Relaxed structures from a DFT study of gaseous SnHI; name: hydridoiodotin

They can include metastable forms and fragments. An ion may have rearranged or come apart. Learned potentials proposed many of the starting structures.

The neutral form of SnHI (1 H, 1 I and 1 Sn atoms, singlet), relaxed in ωB97X-D3(BJ):
3
pbc="F F F"
Sn 0.086 0.932 0.463
H -1.334 -0.087 0.699
I 1.247 -0.844 -1.163

The cation of SnHI (1 H, 1 I and 1 Sn atoms, charge +1, doublet), relaxed in ωB97X-D3(BJ):
3
pbc="F F F"
Sn -0.061 0.663 0.416
H -1.539 -0.183 0.738
I 1.6 -0.479 -1.154

The anion of SnHI (1 H, 1 I and 1 Sn atoms, charge -1, doublet), relaxed in ωB97X-D3(BJ):
3
pbc="F F F"
Sn 0.069 0.965 0.52
H -1.374 -0.074 0.71
I 1.305 -0.89 -1.229
